Relaxed structures: Fm-3m RbI(100) on Fm-3m NaCl(100)

5 cells of RbI(100) on 9 of NaCl(100), with [031] along [011]; the film is strained by +1.8% and +1.8% in the plane and −0.1% along its normal. The learned potential PET-MAD placed the film on the substrate, for up to three pairs of terminations. DFT then relaxed up to 6 Å on each side of the interface, with the rest of the substrate held and the rest of the film rigid, and the same atoms of each slab alone.

The interface (63 Cl, 25 I, 63 Na and 25 Rb atoms), relaxed in r2SCAN+rVV10:
176
Lattice="11.7764 0 0 0 11.7764 0 0 0 48" pbc="T T F"
Cl 1.966 1.96 6.611
Cl 5.891 1.96 6.611
Cl 9.816 1.96 6.611
Cl 1.966 5.886 6.611
Cl 5.891 5.886 6.611
Cl 9.816 5.886 6.611
Cl 1.966 9.811 6.611
Cl 5.891 9.811 6.611
Cl 9.816 9.811 6.611
Na 0.003 -0.001 6.717
Na 3.929 -0.001 6.717
Na 7.854 -0.001 6.717
Na 0.003 3.925 6.717
Na 3.929 3.925 6.717
Na 7.854 3.925 6.717
Na 0.003 7.85 6.717
Na 3.929 7.85 6.717
Na 7.854 7.85 6.717
Na 1.974 1.968 9.424
Na 5.899 1.968 9.424
Na 9.825 1.968 9.424
Na 1.974 5.893 9.424
Na 5.899 5.893 9.424
Na 9.825 5.893 9.424
Na 1.974 9.819 9.424
Na 5.899 9.819 9.424
Na 9.825 9.819 9.424
Cl 0.003 -0.001 9.456
Cl 3.928 -0.001 9.456
Cl 7.853 -0.001 9.456
Cl 0.003 3.925 9.456
Cl 3.928 3.925 9.456
Cl 7.853 3.925 9.456
Cl 0.003 7.85 9.456
Cl 3.928 7.85 9.456
Cl 7.853 7.85 9.456
Na 0 0 12.223
Na 3.925 0 12.223
Na 7.851 0 12.223
Cl 1.963 1.963 12.223
Cl 5.888 1.963 12.223
Cl 9.814 1.963 12.223
Na 0 3.925 12.223
Na 3.925 3.925 12.223
Na 7.851 3.925 12.223
Cl 1.963 5.888 12.223
Cl 5.888 5.888 12.223
Cl 9.814 5.888 12.223
Na 0 7.851 12.223
Na 3.925 7.851 12.223
Na 7.851 7.851 12.223
Cl 1.963 9.814 12.223
Cl 5.888 9.814 12.223
Cl 9.814 9.814 12.223
Cl 0 0 14.998
Cl 3.925 0 14.998
Cl 7.851 0 14.998
Na 1.963 1.963 14.998
Na 5.888 1.963 14.998
Na 9.814 1.963 14.998
Cl 0 3.925 14.998
Cl 3.925 3.925 14.998
Cl 7.851 3.925 14.998
Na 1.963 5.888 14.998
Na 5.888 5.888 14.998
Na 9.814 5.888 14.998
Cl 0 7.851 14.998
Cl 3.925 7.851 14.998
Cl 7.851 7.851 14.998
Na 1.963 9.814 14.998
Na 5.888 9.814 14.998
Na 9.814 9.814 14.998
Na 0 0 17.774
Na 3.925 0 17.774
Na 7.851 0 17.774
Cl 1.963 1.963 17.774
Cl 5.888 1.963 17.774
Cl 9.814 1.963 17.774
Na 0 3.925 17.774
Na 3.925 3.925 17.774
Na 7.851 3.925 17.774
Cl 1.963 5.888 17.774
Cl 5.888 5.888 17.774
Cl 9.814 5.888 17.774
Na 0 7.851 17.774
Na 3.925 7.851 17.774
Na 7.851 7.851 17.774
Cl 1.963 9.814 17.774
Cl 5.888 9.814 17.774
Cl 9.814 9.814 17.774
Cl 11.774 0.004 20.458
Cl 3.905 3.934 20.52
Cl 7.843 3.909 20.519
Na 5.886 5.892 20.486
Cl 7.872 7.847 20.517
Cl 3.931 7.877 20.518
Cl 7.844 0.039 20.604
Na 1.983 1.947 20.57
Na 5.855 1.95 20.608
Na 9.83 1.988 20.57
Cl 0.037 3.938 20.602
Na 1.948 5.927 20.608
Na 9.831 5.857 20.608
Cl 11.742 7.846 20.606
Na 1.944 9.799 20.574
Na 5.924 9.833 20.607
Na 9.794 9.833 20.574
Cl 3.936 11.744 20.603
Na 11.771 0.007 23.09
Cl 5.882 5.896 23.149
Na 7.788 3.893 23.232
Na 3.881 3.988 23.234
Na 7.893 7.792 23.224
Na 3.984 7.906 23.228
Cl 2.015 1.879 23.33
Cl 9.899 2.027 23.331
Cl 1.876 9.772 23.341
Cl 9.761 9.9 23.342
Na 7.883 0.138 23.5
Cl 5.792 2.003 23.477
Na 0.138 3.903 23.492
Cl 9.779 5.794 23.473
Cl 2.002 5.994 23.474
Na 11.648 7.883 23.509
Cl 5.992 9.782 23.469
Na 3.902 11.649 23.501
Rb 0.051 11.758 26.741
I 8.246 1.072 26.759
Rb 4.776 2.361 26.792
I 1.13 3.559 26.76
Rb 9.449 4.715 26.785
Rb 2.416 7.029 26.791
I 10.738 8.191 26.76
Rb 7.093 9.394 26.781
I 3.616 10.678 26.76
I 5.939 5.875 26.899
Rb 8.286 1.159 30.414
I 4.75 2.341 30.404
Rb 1.218 3.521 30.416
I 9.468 4.69 30.402
I 2.402 7.056 30.404
Rb 10.649 8.224 30.414
I 7.119 9.408 30.399
Rb 3.585 10.588 30.416
I 0.047 11.759 30.356
Rb 5.936 5.875 30.472
I 8.291 1.16 34.053
Rb 4.758 2.337 34.053
I 1.226 3.515 34.053
Rb 9.469 4.693 34.053
I 5.936 5.87 34.053
Rb 2.403 7.048 34.053
I 10.647 8.226 34.053
Rb 7.114 9.403 34.053
I 3.581 10.581 34.053
Rb 0.048 11.758 34.053
Rb 8.303 1.167 37.714
I 4.753 2.336 37.708
Rb 1.237 3.523 37.714
I 9.463 4.691 37.708
Rb 5.947 5.878 37.714
I 2.397 7.046 37.708
Rb 10.658 8.233 37.714
I 7.108 9.402 37.708
Rb 3.592 10.588 37.714
I 0.042 11.757 37.708
Rb 4.76 2.337 41.346
Rb 9.47 4.693 41.346
Rb 2.404 7.048 41.346
Rb 7.115 9.403 41.346
Rb 0.049 11.758 41.346
I 8.291 1.158 41.378
I 1.225 3.513 41.378
I 5.936 5.869 41.378
I 10.646 8.224 41.378
I 3.581 10.579 41.378

The strained slab of Fm-3m RbI(100) alone (25 I and 25 Rb atoms), relaxed in r2SCAN+rVV10:
50
Lattice="11.7764 0 0 0 11.7764 0 0 0 28" pbc="T T F"
Rb 0.065 0 6.723
I 8.304 1.18 6.682
Rb 4.769 2.354 6.722
I 1.236 3.533 6.674
Rb 9.472 4.71 6.721
I 5.941 5.885 6.67
Rb 2.408 7.064 6.719
I 10.652 8.248 6.671
Rb 7.123 9.42 6.723
I 3.59 10.594 6.673
Rb 8.3 1.161 10.343
Rb 1.232 3.519 10.342
Rb 5.947 5.872 10.345
Rb 10.659 8.229 10.341
Rb 3.595 10.583 10.342
I 4.763 2.34 10.354
I 9.474 4.698 10.355
I 2.414 7.054 10.351
I 7.122 9.409 10.352
I 0.055 11.762 10.354
I 8.293 1.157 14.005
Rb 4.76 2.334 14.005
I 1.227 3.512 14.005
Rb 9.471 4.689 14.005
I 5.938 5.867 14.005
Rb 2.405 7.045 14.005
I 10.648 8.222 14.005
Rb 7.115 9.4 14.005
I 3.583 10.578 14.005
Rb 0.05 11.755 14.005
Rb 8.304 1.164 17.667
I 4.754 2.333 17.66
Rb 1.238 3.52 17.667
I 9.465 4.688 17.66
Rb 5.949 5.875 17.667
I 2.399 7.043 17.66
Rb 10.659 8.23 17.667
I 7.11 9.398 17.66
Rb 3.594 10.585 17.667
I 0.044 11.754 17.66
I 8.293 1.155 21.33
Rb 4.761 2.334 21.298
I 1.227 3.51 21.33
Rb 9.472 4.689 21.298
I 5.938 5.865 21.33
Rb 2.406 7.045 21.298
I 10.648 8.221 21.33
Rb 7.117 9.4 21.298
I 3.582 10.576 21.33
Rb 0.051 11.755 21.298
